Relaxed structures from a DFT study of interstitial O near the interface of amorphous Al2O3 on amorphous InGa3Zn2O8

They can include metastable forms and reference structures, such as a clean host or a free molecule. Learned potentials proposed many of the starting structures, and made any amorphous part.

A periodic cell (Al52Ga30In10O159Zn20, charge -2), relaxed in r2SCAN:
271
Lattice="11 0 0 0 11 0 0 0 25.3497" pbc="T T T"
Ga 8.321 4.024 0.232
O 7.834 9.415 0.163
O 0.266 9.896 0.306
In 2.4 3.863 0.403
Zn 3.485 0.729 0.615
O 5.402 7.083 0.558
Zn 7.406 0.272 0.838
Ga 9.546 9.119 0.919
Ga 5.414 5.153 0.97
Ga 3.363 7.263 0.97
O 5.677 3.165 1.185
O 3.559 5.389 1.153
O 8.881 5.539 1.186
O 1.47 7.716 1.172
In 10.928 6.222 1.328
O 8.918 2.884 1.541
O 3.333 10.096 1.632
O 2.904 2.284 1.682
O 0.236 0.98 1.766
Zn 10.852 2.855 1.751
Zn 1.488 9.607 1.939
O 8.86 10.572 2.184
O 5.98 0.375 2.309
O 9.846 7.864 2.296
O 0.721 4.456 2.353
O 6.984 8.06 2.493
Ga 5.976 2.192 2.669
O 5.898 5.495 2.776
Zn 8.253 6.589 2.804
O 3.786 7.737 2.751
Ga 4.453 10.428 3.03
Ga 10.199 0.389 3.23
Zn 8.677 3.785 3.197
Ga 5.501 7.304 3.221
Ga 2.814 2.109 3.479
O 0.364 9.848 3.584
In 7.568 9.649 3.716
O 7.303 2.543 3.843
O 0.8 6.749 3.816
O 4.607 2.674 3.917
O 3.194 0.401 4.034
Zn 4.74 4.71 4.063
Ga 1.198 4.857 4.097
Ga 10.532 8.103 4.13
O 10.004 2.031 4.179
O 8.65 5.33 4.243
Zn 2.652 7.234 4.257
O 5.505 9.655 4.312
O 1.731 2.965 4.627
O 3.011 5.3 4.745
O 8.766 8.249 4.755
Zn 1.82 10.35 4.819
O 8.807 10.889 4.949
O 5.277 7.215 5.082
Ga 8.283 1.671 5.171
O 2.836 8.723 5.491
Ga 5.34 2.491 5.663
O 5.868 4.261 5.717
Zn 10.793 2.871 5.807
O 0.441 4.752 5.822
Ga 4.721 8.869 5.907
O 6.607 1.232 6.023
O 10.946 8.271 6.057
In 7.848 5.082 6.163
O 8.759 2.994 6.463
Zn 4.877 6.041 6.497
In 9.179 9.394 6.587
O 1.159 10.61 6.573
In 2.365 4.202 6.671
O 3.862 2.368 6.826
Zn 10.902 6.351 6.875
O 4.715 10.47 6.95
Ga 1.557 8.689 7
O 7.129 9.143 7.132
Zn 2.25 0.998 7.15
O 1.037 2.583 7.416
Ga 6.555 10.889 7.354
O 9.192 5.924 7.471
O 1.658 6.813 7.479
O 6.451 6.006 7.66
O 4.472 8.002 7.693
O 3.845 5.08 7.809
O 8.601 0.327 7.884
In 8.068 2.313 8.438
Ga 4.475 1.92 8.565
O 9.907 9.168 8.595
Ga 4.034 9.782 8.595
O 6.157 1.219 8.684
In 6.354 7.842 8.745
O 2.27 9.172 8.669
Zn 3.051 6.835 8.826
O 3.225 0.638 8.912
Ga 5.498 4.852 8.953
Ga 0.411 2.634 9.177
O 7.172 4.039 9.196
Zn 8.815 5.214 9.23
O 9.703 3.24 9.478
Ga 9.541 10.811 9.553
O 0.152 0.828 9.703
O 4.549 3.303 9.743
O 5.581 9.667 9.663
O 1.644 3.918 9.788
Zn 1.659 10.66 9.835
O 4.892 6.344 9.946
Ga 9.586 7.957 9.94
O 7.884 7.222 10.011
O 10.277 6.289 10.192
Zn 6.374 0.236 10.533
O 8.255 0.938 10.482
Ga 3.088 3.36 10.844
O 2.309 6.887 10.791
In 0.823 5.385 11.146
O 9.812 9.457 11.081
O 2.761 9.833 11.183
O 2.461 1.811 11.565
In 9.148 2.532 11.586
Ga 4.298 6.439 11.716
Zn 7.752 6.267 11.76
O 10.977 3.519 11.943
O 5.315 0.99 11.99
Ga 2.161 8.35 11.988
O 8.239 4.436 12.142
O 3.488 4.708 12.06
Zn 3.557 0.23 12.235
O 5.997 6.895 12.397
Ga 1.073 1.517 12.777
O 10.275 1.107 12.861
Ga 9.806 9.062 12.877
O 3.5 7.572 13.041
O 8.462 7.77 13.027
O 0.605 8.298 13.057
O 0.604 5.609 13.285
Ga 6.138 1.822 13.367
O 1.962 0.033 13.478
Ga 6.689 8.216 13.523
O 7.988 2.079 13.59
O 5.964 3.642 13.638
Al 0.028 4.009 13.657
Al 7.808 4.035 13.809
Zn 4.104 4.147 13.756
O 6.567 10.013 13.771
O 1.246 2.812 14.073
Al 0.689 7.009 14.297
O 9.692 10.001 14.459
Ga 9.428 0.926 14.581
O 9.531 3.983 14.593
O 7.482 5.558 14.781
Al 3.734 7.501 14.858
O 4.197 5.695 15.028
O 5.495 1.34 15.098
O 5.765 7.595 15.103
O 3.363 9.293 15.137
Al 2.014 10.468 15.116
O 2.083 6.764 15.287
Al 6.462 10.826 15.298
O 10.332 7.252 15.358
O 3.288 3.413 15.492
Al 5.872 5.767 15.616
Al 8.758 6.473 15.711
Al 1.443 2.489 15.837
O 8.048 0.362 15.905
O 10.534 1.876 15.925
Al 2.554 5.103 15.89
O 2.299 0.941 16.04
Al 9.96 8.975 15.962
O 0.693 9.648 16.039
Al 4.79 2.672 16.149
O 0.859 4.26 16.133
O 8.271 8.192 16.097
Al 9.848 3.554 16.392
O 5.828 4.098 16.467
O 5.75 9.793 16.515
Al 6.599 8.197 16.733
Al 4.084 9.363 16.762
O 9.01 5.165 16.919
O 8.126 2.852 16.95
O 4.085 7.645 17.03
O 6.706 6.349 17.172
Al 7.347 4.4 17.355
Al 8.012 1.192 17.473
O 2.688 5.295 17.636
O 4.368 1.933 17.658
O 2.935 10.198 17.679
O 1.6 2.514 17.809
Al 1.186 9.614 17.768
Al 2.738 1.02 17.924
O 10.231 9.097 18.091
O 10.351 3.448 18.219
Al 1.217 4.332 18.226
Al 2.923 6.97 18.167
O 1.456 7.947 18.229
O 6.586 0.594 18.33
O 9.405 0.795 18.487
Al 10.973 1.787 18.54
O 6.894 8.519 18.461
O 0.932 0.186 18.592
O 0.16 5.729 18.554
Al 7.294 6.813 18.931
Al 10.803 7.422 18.947
Al 9.518 5.043 18.959
O 7.56 4.763 19.078
O 9.04 6.853 19.094
Al 5.196 1.539 19.215
Al 9.503 10.224 19.34
Al 6.424 10.04 19.387
O 3.46 0.925 19.673
O 4.774 9.325 19.656
O 3.496 6.802 19.808
O 1.876 4.25 20.041
O 6.04 2.88 20.134
O 5.998 6.417 20.081
O 8.008 10.056 20.226
O 0.496 1.876 20.26
Al 1.02 0.131 20.477
Al 6.18 4.676 20.527
O 5.763 0.435 20.622
O 2.147 9.73 20.582
O 9.826 4.686 20.685
O 0.246 7.479 20.667
Al 4.949 7.804 20.667
Al 3.828 10.449 20.681
Al 2.961 5.463 20.802
O 10.48 10.293 20.772
Al 1.317 3.042 21.23
O 4.389 4.54 21.332
Al 6.617 1.78 21.503
Al 0.08 5.824 21.55
Al 1.784 8.14 21.542
O 6.303 8.556 21.615
O 1.848 6.231 21.936
O 3.638 8.229 21.904
Al 7.649 9.552 21.895
O 8.29 2.312 22.019
O 7.222 4.864 22.031
O 2.704 2.442 22.229
Al 8.901 4.19 22.153
O 1.039 0.382 22.266
O 0.438 3.975 22.416
O 3.952 10.927 22.487
Al 10.662 10.162 22.598
Al 4.154 3.375 22.652
O 9.132 9.041 22.718
O 7.122 0.076 22.839
O 5.653 2.449 22.841
O 9.797 6.046 22.761
Al 2.506 0.822 23.026
O 0.857 8.822 23.029
O 5.013 6.338 23.261
Al 6.591 5.76 23.446
Al 8.448 1.304 23.515
Al 4.254 7.862 23.499
Al 5.403 10.757 23.543
Al 9.251 7.467 23.576
O 9.977 0.453 23.891
O 9.247 3.789 23.952
Al 0.011 3.978 24.095
O 7.583 7.096 24.096
O 5.417 9.104 24.175
O 4.027 3.457 24.413
O 2.887 7.956 24.604
O 2.067 0.576 24.674
Al 5.714 2.563 24.764
O 6.624 4.558 24.82
Al 1.07 8.373 24.777
O 5.099 0.839 24.896
O 7.488 1.823 24.908
O 0.862 5.186 25.029
O 10.293 7.719 24.976
O 0.502 2.604 25.096
Al 6.601 8.18 25.176
Al 0.371 0.746 25.265

A periodic cell (Al52Ga30In10O159Zn20), relaxed in HSE06:
271
Lattice="11 0 0 0 11 0 0 0 25.3497" pbc="T T T"
O 8.025 9.531 0.031
Ga 8.354 3.929 0.226
O 0.294 9.896 0.242
In 2.472 3.834 0.392
O 5.435 7.061 0.47
Zn 3.581 0.66 0.665
Zn 7.634 0.376 0.756
Ga 9.621 9.1 0.89
Ga 5.458 5.053 0.988
Ga 3.31 7.258 1.014
O 3.62 5.394 1.147
O 5.759 3.12 1.205
O 8.922 5.46 1.188
In 10.935 6.171 1.24
O 1.455 7.705 1.179
O 6.284 7.856 1.354
O 8.942 2.808 1.581
O 0.295 0.965 1.713
O 2.948 2.269 1.676
Zn 10.894 2.851 1.663
O 3.256 10.094 1.718
Zn 1.411 9.715 1.878
O 6.325 0.32 2.213
O 8.969 10.5 2.166
O 0.701 4.452 2.336
O 9.848 7.805 2.3
Ga 6.03 2.05 2.645
O 5.965 5.556 2.744
O 3.931 7.764 2.722
Zn 8.283 6.398 2.815
Ga 10.268 0.37 3.149
Zn 8.704 3.621 3.28
Ga 5.667 7.369 3.358
Ga 3.813 9.835 3.426
Ga 2.819 2.014 3.467
In 7.31 9.951 3.516
O 0.361 9.836 3.582
O 7.395 7.905 3.655
O 4.641 2.554 3.858
Zn 4.787 4.621 3.925
O 0.94 6.715 3.855
Ga 10.696 8.067 3.945
O 7.261 2.443 3.954
O 2.874 0.339 4.12
Ga 1.232 4.802 4.066
O 9.979 1.849 4.261
O 8.725 5.174 4.316
Zn 2.816 7.096 4.286
O 5.391 9.647 4.326
O 1.718 2.921 4.577
O 3.069 5.156 4.65
O 2.912 8.902 4.985
O 8.643 10.682 4.968
O 4.99 7.165 5.137
Zn 1.587 10.34 5.108
Ga 8.289 1.51 5.224
Ga 5.476 2.46 5.559
O 5.907 4.266 5.62
O 10.083 8.031 5.647
O 0.511 4.693 5.815
Zn 10.695 2.901 5.863
Ga 4.551 8.815 5.957
O 6.612 1.126 6.088
In 7.821 4.967 6.203
O 8.745 2.833 6.514
In 2.43 3.866 6.504
Zn 4.804 5.843 6.457
Zn 10.751 6.334 6.592
O 4.042 2.449 6.732
In 9.11 9.557 6.711
O 0.586 10.305 6.701
O 4.521 10.413 6.958
O 7.093 9.171 7.235
Ga 6.285 10.803 7.374
O 0.956 2.479 7.455
O 9.188 5.717 7.474
O 1.328 7.062 7.486
O 3.604 5.075 7.75
O 6.314 6.001 7.671
Zn 1.496 0.606 7.772
O 4.211 8.032 7.784
Ga 0.855 8.755 7.775
O 8.869 0.251 8.104
Ga 4.437 1.93 8.443
In 8.05 2.205 8.508
O 10.116 8.836 8.474
O 6.12 1.167 8.68
Zn 2.859 6.685 8.714
Ga 3.855 9.774 8.652
In 6.176 7.824 8.777
O 3.157 0.728 8.872
O 2.036 9.519 8.913
Ga 5.466 4.827 8.975
O 7.133 3.982 9.085
Ga 0.378 2.744 9.226
Zn 8.789 5.123 9.245
O 9.66 3.22 9.549
O 5.479 9.712 9.604
O 0.265 0.878 9.713
O 4.492 3.296 9.659
Ga 9.601 10.95 9.809
O 1.604 3.958 9.868
Ga 9.498 7.915 9.928
O 4.869 6.294 9.977
O 7.777 7.328 9.98
Zn 1.94 0.044 10.362
O 10.055 6.239 10.387
Zn 6.292 0.252 10.557
O 8.219 1.025 10.574
O 2.102 6.906 10.647
Ga 3.085 3.352 10.839
O 9.796 9.481 10.997
In 0.721 5.401 11.213
O 2.991 9.794 11.342
O 2.454 1.748 11.516
In 9.164 2.608 11.694
Zn 7.851 6.318 11.749
Ga 4.45 6.362 11.778
Ga 2.206 8.277 11.906
O 5.337 1.018 12.075
O 10.985 3.553 12.081
O 3.581 4.66 12.053
O 8.195 4.456 12.152
O 6.087 6.912 12.426
Zn 3.693 0.148 12.533
O 10.309 1.067 12.823
Ga 1.087 1.539 12.802
Ga 9.867 9.107 12.855
O 3.507 7.466 12.987
O 8.511 7.849 12.973
O 0.639 8.329 13.002
O 0.67 5.652 13.312
Ga 6.208 1.854 13.422
O 1.991 0.062 13.518
O 8.049 2.105 13.624
Ga 6.755 8.242 13.554
O 6.01 3.66 13.704
Al 0.155 4.067 13.846
Zn 4.135 4.135 13.787
Al 7.839 4.092 13.842
O 6.581 10.034 13.799
O 1.379 2.8 14.048
Al 0.729 7.071 14.29
O 9.73 10.027 14.444
Ga 9.464 0.947 14.582
O 9.546 4.032 14.606
O 7.517 5.609 14.806
Al 3.767 7.505 14.827
O 4.226 5.711 15.029
O 5.54 1.36 15.131
O 5.794 7.616 15.106
O 3.413 9.307 15.098
Al 2.051 10.48 15.151
O 2.121 6.819 15.283
O 10.358 7.29 15.34
Al 6.503 10.843 15.332
O 3.332 3.44 15.524
Al 5.9 5.796 15.637
Al 8.797 6.5 15.738
Al 1.517 2.523 15.823
O 8.095 0.384 15.915
O 10.576 1.918 15.881
O 0.862 4.304 15.892
Al 2.564 5.142 15.87
Al 9.99 9.003 15.948
O 0.723 9.662 16.035
O 2.339 0.964 16.051
O 8.306 8.223 16.097
Al 4.838 2.706 16.174
Al 9.87 3.577 16.386
O 5.867 4.134 16.495
O 5.784 9.805 16.533
Al 6.637 8.217 16.747
Al 4.118 9.358 16.741
O 9.056 5.195 16.942
O 8.172 2.888 16.966
O 4.111 7.648 17.023
O 6.751 6.38 17.184
Al 7.388 4.436 17.37
Al 8.06 1.226 17.476
O 2.66 5.314 17.615
O 2.967 10.207 17.642
O 4.403 1.956 17.669
O 1.642 2.581 17.77
Al 1.217 9.635 17.765
Al 2.778 1.038 17.911
O 10.282 9.134 18.096
O 10.426 3.49 18.197
Al 2.944 6.985 18.157
O 1.488 7.972 18.234
O 6.634 0.632 18.33
Al 1.276 4.351 18.335
O 9.467 0.837 18.473
Al 0.03 1.822 18.526
O 6.934 8.542 18.472
O 0.998 0.228 18.572
O 0.215 5.75 18.593
Al 7.342 6.841 18.941
Al 9.559 5.082 18.952
Al 10.845 7.455 18.954
O 7.603 4.802 19.092
O 9.089 6.886 19.084
Al 5.235 1.569 19.213
Al 9.562 10.27 19.328
Al 6.473 10.074 19.378
O 3.492 0.946 19.666
O 4.821 9.363 19.654
O 3.546 6.816 19.788
O 6.063 2.926 20.136
O 1.966 4.263 20.069
O 6.052 6.453 20.102
O 0.579 1.911 20.239
O 8.065 10.101 20.204
Al 1.094 0.164 20.461
Al 6.232 4.715 20.543
O 5.812 0.477 20.616
O 2.202 9.748 20.582
O 9.869 4.716 20.675
O 0.284 7.511 20.672
Al 5.004 7.847 20.652
Al 3.875 10.48 20.667
Al 3.029 5.504 20.821
O 10.544 10.342 20.754
Al 1.392 3.048 21.243
O 4.45 4.596 21.378
Al 6.665 1.828 21.479
Al 0.13 5.843 21.522
Al 1.831 8.157 21.526
O 6.353 8.611 21.606
O 1.886 6.257 21.926
O 3.689 8.216 21.904
Al 7.713 9.592 21.864
O 8.336 2.365 21.98
Al 8.952 4.242 22.149
O 7.263 4.9 22.059
O 1.109 0.41 22.256
O 2.768 2.468 22.259
O 0.49 3.99 22.393
O 4.007 10.944 22.469
Al 10.727 10.185 22.567
Al 4.218 3.404 22.664
O 9.199 9.063 22.679
O 7.196 0.116 22.822
O 5.7 2.454 22.84
O 9.858 6.049 22.752
Al 2.575 0.834 23.027
O 0.909 8.837 23.022
Al 8.521 1.353 23.449
O 5.058 6.371 23.38
Al 6.64 5.788 23.48
Al 9.325 7.492 23.526
Al 4.296 7.903 23.508
Al 5.467 10.814 23.501
O 10.041 0.495 23.846
O 9.311 3.807 23.95
Al 0.072 3.987 24.062
O 7.654 7.143 24.059
O 5.471 9.158 24.144
O 4.11 3.486 24.43
O 2.94 7.982 24.644
O 2.149 0.58 24.679
Al 5.762 2.559 24.749
O 7.577 1.916 24.847
Al 1.119 8.376 24.757
O 5.157 0.852 24.888
O 6.673 4.582 24.857
O 0.953 5.158 25.015
O 10.344 7.697 24.964
Al 6.769 8.352 25.041
O 0.553 2.607 25.066
Al 0.436 0.756 25.193

A periodic cell (Al52Ga30In10O159Zn20), relaxed in HSE06:
271
Lattice="11 0 0 0 11 0 0 0 25.3497" pbc="T T T"
O 7.899 9.4 0.104
Ga 8.409 3.861 0.198
O 0.254 9.91 0.247
In 2.565 3.953 0.427
Zn 7.488 0.282 0.689
Zn 3.596 0.644 0.67
O 6.434 6.847 0.768
O 5.45 7.931 0.938
Ga 9.564 9.084 0.875
Ga 5.57 5.095 1.028
O 3.774 5.577 0.999
Ga 3.381 7.436 1.047
O 8.966 5.421 1.123
O 5.797 3.164 1.228
In 10.959 6.188 1.205
O 1.473 7.731 1.169
O 9.02 2.8 1.592
Zn 10.967 2.866 1.64
O 0.339 0.962 1.735
O 2.988 2.307 1.659
O 3.264 10.044 1.714
Zn 1.383 9.767 1.885
O 8.922 10.512 2.126
O 6.246 0.337 2.206
O 0.801 4.475 2.285
O 9.805 7.785 2.269
Ga 5.998 2.069 2.662
Zn 8.208 6.398 2.681
O 5.84 5.522 2.877
O 3.809 7.761 2.888
Ga 10.218 0.381 3.109
Zn 8.693 3.621 3.262
O 7.213 7.93 3.313
Ga 2.781 1.993 3.441
Ga 5.53 7.303 3.493
Ga 3.768 9.79 3.462
In 7.224 9.96 3.475
O 0.298 9.825 3.57
O 4.601 2.518 3.886
O 7.247 2.452 3.946
O 0.841 6.707 3.881
Ga 10.608 8.069 3.924
Zn 4.684 4.568 4.01
O 2.792 0.307 4.071
Ga 1.186 4.793 4.061
O 8.636 5.212 4.247
O 9.939 1.817 4.277
Zn 2.666 7.119 4.424
O 5.34 9.655 4.386
O 1.693 2.917 4.55
O 2.991 5.186 4.691
O 8.556 10.655 4.945
O 2.859 8.912 5.099
Zn 1.508 10.343 5.1
Ga 8.233 1.489 5.216
O 5.03 7.173 5.292
Ga 5.411 2.425 5.6
O 9.958 8.023 5.612
O 5.849 4.23 5.682
O 0.417 4.662 5.785
Zn 10.642 2.858 5.873
Ga 4.516 8.828 6.033
O 6.564 1.103 6.091
In 7.78 4.943 6.149
O 8.686 2.824 6.509
In 2.347 3.856 6.507
Zn 10.682 6.336 6.542
Zn 4.748 5.799 6.561
In 9.052 9.566 6.704
O 0.493 10.325 6.682
O 3.97 2.437 6.751
O 4.486 10.423 7.022
O 7.044 9.162 7.258
O 0.918 2.445 7.448
O 9.125 5.702 7.435
O 1.247 7.093 7.431
Ga 6.255 10.804 7.419
O 3.428 5.099 7.737
Zn 1.488 0.569 7.784
O 6.275 5.945 7.752
Ga 0.792 8.78 7.753
O 4.161 8.039 7.878
O 8.821 0.251 8.108
Ga 4.409 1.954 8.46
In 8.046 2.213 8.523
O 10.062 8.856 8.476
O 6.102 1.207 8.688
Zn 2.758 6.688 8.693
Ga 3.823 9.79 8.723
In 6.141 7.819 8.814
O 3.139 0.757 8.921
O 1.973 9.59 8.861
Ga 5.568 4.823 9.127
Ga 0.382 2.728 9.227
O 7.191 3.969 9.245
Zn 8.824 5.119 9.228
O 9.675 3.219 9.544
O 5.482 9.742 9.623
O 0.239 0.874 9.723
O 4.487 3.333 9.663
Ga 9.58 10.942 9.804
O 1.593 3.95 9.878
Ga 9.474 7.927 9.938
O 4.9 6.288 10.047
O 7.754 7.351 10.01
Zn 1.904 0.067 10.385
O 10.049 6.247 10.36
Zn 6.299 0.273 10.568
O 8.217 1.032 10.582
O 2.053 6.922 10.621
Ga 3.076 3.367 10.851
O 9.791 9.486 11.005
In 0.698 5.4 11.215
O 2.989 9.787 11.292
O 2.454 1.756 11.526
In 9.165 2.617 11.697
Zn 7.853 6.321 11.763
Ga 4.471 6.362 11.832
Ga 2.2 8.276 11.891
O 5.338 1.023 12.085
O 10.976 3.566 12.096
O 3.578 4.667 12.071
O 8.205 4.466 12.171
Zn 3.696 0.138 12.51
O 6.103 6.906 12.479
O 10.314 1.065 12.83
Ga 1.091 1.529 12.815
Ga 9.873 9.118 12.864
O 3.503 7.485 12.988
O 8.528 7.85 12.989
O 0.644 8.34 12.999
O 0.675 5.664 13.311
Ga 6.216 1.848 13.434
O 2.005 0.043 13.506
O 8.058 2.107 13.632
Ga 6.779 8.248 13.586
O 6.018 3.656 13.711
Zn 4.146 4.123 13.793
O 6.598 10.041 13.813
Al 0.168 4.078 13.866
Al 7.844 4.095 13.855
O 1.394 2.802 14.038
Al 0.738 7.082 14.289
O 9.73 10.031 14.457
Ga 9.467 0.95 14.593
O 9.55 4.041 14.618
O 7.522 5.607 14.827
Al 3.779 7.52 14.842
O 4.236 5.72 15.019
O 5.55 1.359 15.141
O 5.812 7.622 15.131
O 3.447 9.319 15.107
Al 2.078 10.479 15.151
O 2.13 6.832 15.281
O 10.37 7.292 15.344
Al 6.514 10.844 15.348
O 3.344 3.443 15.522
Al 5.904 5.806 15.651
Al 8.814 6.498 15.743
Al 1.526 2.533 15.812
O 8.101 0.394 15.931
O 10.587 1.929 15.878
O 0.875 4.317 15.854
Al 2.572 5.148 15.85
O 2.345 0.976 16.034
Al 10.002 9.004 15.958
O 0.739 9.657 16.021
O 8.32 8.217 16.113
Al 4.848 2.709 16.177
Al 9.862 3.573 16.39
O 5.868 4.141 16.505
O 5.807 9.802 16.551
Al 6.661 8.22 16.775
Al 4.143 9.363 16.765
O 8.171 2.892 16.979
O 9.066 5.199 16.956
O 4.108 7.647 17.012
O 6.756 6.377 17.207
Al 7.391 4.444 17.379
Al 8.049 1.226 17.499
O 2.663 5.311 17.595
O 2.961 10.218 17.616
O 4.411 1.949 17.664
Al 1.224 9.638 17.749
O 1.656 2.592 17.755
Al 2.784 1.044 17.895
Al 2.935 6.98 18.133
O 10.291 9.14 18.079
O 10.447 3.501 18.188
O 1.493 7.98 18.239
Al 1.301 4.353 18.341
O 6.643 0.624 18.371
O 9.494 0.861 18.45
Al 0.047 1.831 18.509
O 6.949 8.527 18.506
O 1.006 0.23 18.558
O 0.241 5.752 18.606
Al 9.582 5.079 18.948
Al 7.359 6.832 18.964
Al 10.856 7.458 18.962
O 7.614 4.795 19.105
O 9.107 6.878 19.095
Al 5.245 1.547 19.204
Al 9.603 10.304 19.308
Al 6.48 10.004 19.501
O 4.754 9.378 19.561
O 3.472 0.96 19.659
O 3.568 6.794 19.749
O 2.021 4.26 20.064
O 6.06 6.442 20.121
O 0.605 1.921 20.219
O 6.047 2.914 20.15
O 8.126 10.206 20.203
Al 1.133 0.175 20.444
Al 6.255 4.701 20.544
Al 4.986 7.86 20.548
O 5.772 0.459 20.635
O 2.226 9.749 20.6
O 9.897 4.702 20.668
O 0.296 7.503 20.679
O 10.594 10.338 20.73
Al 3.891 10.503 20.651
Al 3.064 5.512 20.827
Al 1.439 3.037 21.228
O 6.396 8.757 21.317
Al 6.684 1.802 21.475
O 4.487 4.646 21.462
Al 0.173 5.815 21.516
Al 1.837 8.16 21.521
Al 7.762 9.642 21.843
O 8.35 2.38 21.948
O 1.917 6.268 21.919
O 3.731 8.16 21.864
Al 8.972 4.229 22.13
O 7.278 4.886 22.051
O 1.119 0.438 22.243
O 2.8 2.455 22.254
O 0.557 3.993 22.375
Al 10.751 10.21 22.546
O 3.999 10.945 22.468
Al 4.241 3.378 22.673
O 9.233 9.092 22.658
O 7.234 0.162 22.792
O 5.71 2.406 22.844
O 9.921 6.012 22.759
Al 2.578 0.831 23.037
O 0.921 8.851 23.015
Al 8.571 1.416 23.445
Al 6.685 5.764 23.485
Al 9.393 7.496 23.463
Al 4.283 7.982 23.497
Al 5.491 10.892 23.459
O 5.175 6.527 23.664
O 10.058 0.506 23.832
O 7.71 7.167 23.846
O 9.362 3.725 23.909
O 5.547 9.2 23.948
Al 0.127 3.965 24.043
O 4.14 3.484 24.431
O 2.959 8.118 24.648
O 2.159 0.545 24.687
Al 5.801 2.598 24.762
O 6.726 4.497 24.803
Al 1.125 8.424 24.765
O 5.202 0.86 24.911
O 7.606 1.905 24.862
O 10.354 7.708 24.943
Al 6.7 8.227 24.905
O 0.997 5.153 24.995
O 0.579 2.593 25.059
Al 0.442 0.76 25.194
